Relaxed crystal structures

Y8Sc24N32Cl (C2), no spin, relaxed in r2SCAN:
{"group": "C2", "cell": {"a": 13.122, "b": 13.324, "c": 9.187, "beta": 89.81}, "sites": [["Cl", "2a", 0, 0.0614, 0], ["Y", "4c", 0.1223, 0.0644, 0.7524], ["Y", "4c", 0.375, 0.0637, 0.2531], ["Y", "2b", 0, 0.4378, 0.5], ["Y", "2b", 0, 0.9358, 0.5], ["Y", "4c", 0.2494, 0.4343, -0.0006], ["Sc", "4c", 0.1262, 0.3139, 0.7442], ["Sc", "4c", 0.3742, 0.3083, 0.2572], ["Sc", "2b", 0, 0.192, 0.5], ["Sc", "2b", 0, 0.6874, 0.5], ["Sc", "4c", 0.253, 0.1902, -0.0009], ["Sc", "2a", 0, 0.2276, 0], ["Sc", "2a", 0, 0.6773, 0], ["Sc", "4c", 0.2497, 0.189, 0.5023], ["Sc", "4c", 0.1263, 0.3146, 0.2561], ["Sc", "4c", 0.3746, 0.3081, 0.7428], ["Sc", "2a", 0, 0.4463, 0], ["Sc", "2a", 0, 0.8916, 0], ["Sc", "4c", 0.2504, 0.4364, 0.4991], ["Sc", "4c", 0.1306, 0.069, 0.2552], ["Sc", "4c", 0.3746, 0.0647, 0.7473], ["N", "4c", 0.0026, 0.1981, 0.2534], ["N", "4c", 0.2513, 0.1908, 0.7505], ["N", "4c", 0.503, 0.1878, 0.2536], ["N", "4c", 0.7527, 0.1911, 0.747], ["N", "4c", 0.8753, 0.3167, 0.0023], ["N", "4c", 0.1278, 0.3108, 0.5016], ["N", "4c", 0.3751, 0.3014, 0.0015], ["N", "4c", 0.6275, 0.3082, 0.5008], ["N", "4c", 0.8539, 0.0704, 0.9869], ["N", "4c", 0.1267, 0.067, 0.4946], ["N", "4c", 0.3796, 0.0651, 0.9936], ["N", "4c", 0.6279, 0.0662, 0.4919], ["N", "4c", 0.0028, 0.4364, 0.2442], ["N", "4c", 0.2525, 0.4344, 0.74], ["N", "4c", 0.5002, 0.4239, 0.2432], ["N", "4c", 0.7507, 0.4342, 0.7422]]}

Y8Sc24N32Br (P1), no spin, relaxed in r2SCAN:
{"group": "P1", "cell": {"a": 9.427, "b": 9.248, "c": 9.265, "alpha": 90.01, "beta": 89.95, "gamma": 90.19}, "sites": [["Br", "1a", -0.0107, 0.0032, 0.0125], ["Y", "1a", 0.27, 0.0013, -0.0024], ["Y", "1a", 0.7482, 0.504, -0.0003], ["Y", "1a", 0.2492, 0.2519, 0.2517], ["Y", "1a", 0.7502, 0.7521, 0.2446], ["Y", "1a", 0.5026, 0.251, 0.4997], ["Y", "1a", 0.0002, 0.744, 0.5001], ["Y", "1a", 0.0007, 0.0006, 0.7304], ["Y", "1a", 0.4984, 0.5028, 0.7487], ["Sc", "1a", 0.7173, 0.0015, -0.005], ["Sc", "1a", 0.0041, 0.2777, -0.0049], ["Sc", "1a", 0.5033, 0.255, 0.0007], ["Sc", "1a", 0.256, 0.4961, 0.0001], ["Sc", "1a", 0.0265, 0.7206, -0.0013], ["Sc", "1a", 0.4787, 0.7443, 0.0041], ["Sc", "1a", 0.0061, 0.0039, 0.2796], ["Sc", "1a", 0.5013, -0.0012, 0.2546], ["Sc", "1a", 0.7515, 0.2486, 0.2485], ["Sc", "1a", 0.003, 0.4979, 0.2559], ["Sc", "1a", 0.4961, 0.5026, 0.2523], ["Sc", "1a", 0.2511, 0.7478, 0.2568], ["Sc", "1a", 0.2601, -0.0022, 0.501], ["Sc", "1a", 0.7422, -0.0001, 0.4988], ["Sc", "1a", -0.0039, 0.2572, 0.5006], ["Sc", "1a", 0.2509, 0.5005, 0.4999], ["Sc", "1a", 0.7494, 0.4993, 0.4989], ["Sc", "1a", 0.4983, 0.7496, 0.4987], ["Sc", "1a", 0.499, -0.0023, 0.7435], ["Sc", "1a", 0.2488, 0.2537, 0.7472], ["Sc", "1a", 0.7497, 0.2497, 0.7506], ["Sc", "1a", 0.0035, 0.5001, 0.743], ["Sc", "1a", 0.2527, 0.7472, 0.7433], ["Sc", "1a", 0.7447, 0.7515, 0.751], ["N", "1a", 0.8214, 0.7514, -0.0118], ["N", "1a", 0.6818, 0.7566, 0.9913], ["N", "1a", 0.4995, 0.0078, 0.0023], ["N", "1a", 0.2447, 0.2566, -0.007], ["N", "1a", 0.7465, 0.2451, -0.0023], ["N", "1a", 0.0131, 0.4956, 0.0017], ["N", "1a", 0.4869, 0.4954, 0.0076], ["N", "1a", 0.2513, 0.743, -0.001], ["N", "1a", 0.2484, -0.0043, 0.2602], ["N", "1a", 0.7438, 0.0051, 0.2524], ["N", "1a", -0.0055, 0.2516, 0.2527], ["N", "1a", 0.5053, 0.2497, 0.2441], ["N", "1a", 0.2497, 0.5049, 0.2547], ["N", "1a", 0.752, 0.4956, 0.2558], ["N", "1a", 0.013, 0.7471, 0.2495], ["N", "1a", 0.4889, 0.7509, 0.2527], ["N", "1a", -0.004, 0.0067, 0.4952], ["N", "1a", 0.5001, -0.0049, 0.4982], ["N", "1a", 0.2451, 0.2517, 0.5076], ["N", "1a", 0.755, 0.2497, 0.503], ["N", "1a", 0.0001, 0.4928, 0.4987], ["N", "1a", 0.4999, 0.5062, 0.4924], ["N", "1a", 0.256, 0.7494, 0.5005], ["N", "1a", 0.7441, 0.7523, 0.5053], ["N", "1a", 0.2552, 0.0013, 0.742], ["N", "1a", 0.7419, -0.0018, 0.7511], ["N", "1a", -0.0016, 0.2572, 0.7517], ["N", "1a", 0.5021, 0.2452, 0.7557], ["N", "1a", 0.246, 0.4986, 0.7456], ["N", "1a", 0.755, 0.5027, 0.7438], ["N", "1a", 0.0158, 0.7423, 0.7498], ["N", "1a", 0.4906, 0.757, 0.7423]]}

Y8Sc24ON32 (P1), no spin, relaxed in r2SCAN:
{"group": "P1", "cell": {"a": 9.37, "b": 9.191, "c": 9.172, "alpha": 89.99, "beta": 89.94, "gamma": 90.22}, "sites": [["O", "1a", 1.0049, 0.0164, 0.0081], ["Y", "1a", 0.2539, 0.0017, -0.0001], ["Y", "1a", 0.7523, 0.5048, -0.0006], ["Y", "1a", 0.2489, 0.2515, 0.2514], ["Y", "1a", 0.7492, 0.7522, 0.2445], ["Y", "1a", 0.5021, 0.2494, 0.5003], ["Y", "1a", 0.0001, 0.7487, 0.5], ["Y", "1a", -0.0023, -0.0017, 0.7526], ["Y", "1a", 0.4982, 0.5028, 0.7501], ["Sc", "1a", 0.7376, 0.0015, -0.0008], ["Sc", "1a", 0.0001, 0.2579, -0.0004], ["Sc", "1a", 0.5027, 0.2502, 0.0005], ["Sc", "1a", 0.2523, 0.4956, -0.0002], ["Sc", "1a", 0.0262, 0.7326, 0.0016], ["Sc", "1a", 0.4781, 0.7485, 0.0031], ["Sc", "1a", -0.0008, 0.0029, 0.253], ["Sc", "1a", 0.4994, -0.0016, 0.2507], ["Sc", "1a", 0.7513, 0.2495, 0.2486], ["Sc", "1a", 0.0035, 0.4976, 0.2529], ["Sc", "1a", 0.4958, 0.503, 0.2508], ["Sc", "1a", 0.2512, 0.7488, 0.2563], ["Sc", "1a", 0.2521, -0.0015, 0.5009], ["Sc", "1a", 0.7471, 0.0006, 0.4998], ["Sc", "1a", -0.0032, 0.251, 0.5013], ["Sc", "1a", 0.249, 0.5011, 0.5002], ["Sc", "1a", 0.7517, 0.4993, 0.4993], ["Sc", "1a", 0.4979, 0.7521, 0.4991], ["Sc", "1a", 0.4984, -0.0016, 0.7493], ["Sc", "1a", 0.2467, 0.2525, 0.7487], ["Sc", "1a", 0.7507, 0.2491, 0.751], ["Sc", "1a", 0.0038, 0.4994, 0.7472], ["Sc", "1a", 0.252, 0.7482, 0.7443], ["Sc", "1a", 0.7437, 0.7532, 0.7511], ["N", "1a", 0.822, 0.7674, 0.9876], ["N", "1a", 0.682, 0.7571, 0.9906], ["N", "1a", 0.4985, 0.007, 0.0026], ["N", "1a", 0.2453, 0.2562, 0.9927], ["N", "1a", 0.751, 0.245, -0.0023], ["N", "1a", 0.0106, 0.4954, 0.0026], ["N", "1a", 0.4871, 0.4955, 0.008], ["N", "1a", 0.2505, 0.7439, -0.0014], ["N", "1a", 0.2489, 0.9955, 0.2579], ["N", "1a", 0.7501, 0.0056, 0.2474], ["N", "1a", 0.9942, 0.25, 0.2482], ["N", "1a", 0.5064, 0.2493, 0.2438], ["N", "1a", 0.2492, 0.5049, 0.2545], ["N", "1a", 0.7529, 0.496, 0.2557], ["N", "1a", 0.0128, 0.7495, 0.2456], ["N", "1a", 0.489, 0.7516, 0.2522], ["N", "1a", -0.0037, 0.007, 0.4934], ["N", "1a", 0.5009, 0.9952, 0.4972], ["N", "1a", 0.244, 0.2509, 0.5075], ["N", "1a", 0.7555, 0.2495, 0.5023], ["N", "1a", -0.0002, 0.493, 0.498], ["N", "1a", 0.4993, 0.506, 0.4925], ["N", "1a", 0.2549, 0.75, 0.5003], ["N", "1a", 0.744, 0.7532, 0.5052], ["N", "1a", 0.2538, 0.0013, 0.7429], ["N", "1a", 0.7435, -0.0005, 0.7511], ["N", "1a", -0.0018, 0.2551, 0.7522], ["N", "1a", 0.5034, 0.2448, 0.7566], ["N", "1a", 0.2453, 0.4982, 0.7465], ["N", "1a", 0.7561, 0.5034, 0.7441], ["N", "1a", 0.0161, 0.7425, 0.751], ["N", "1a", 0.4908, 0.7577, 0.7432]]}
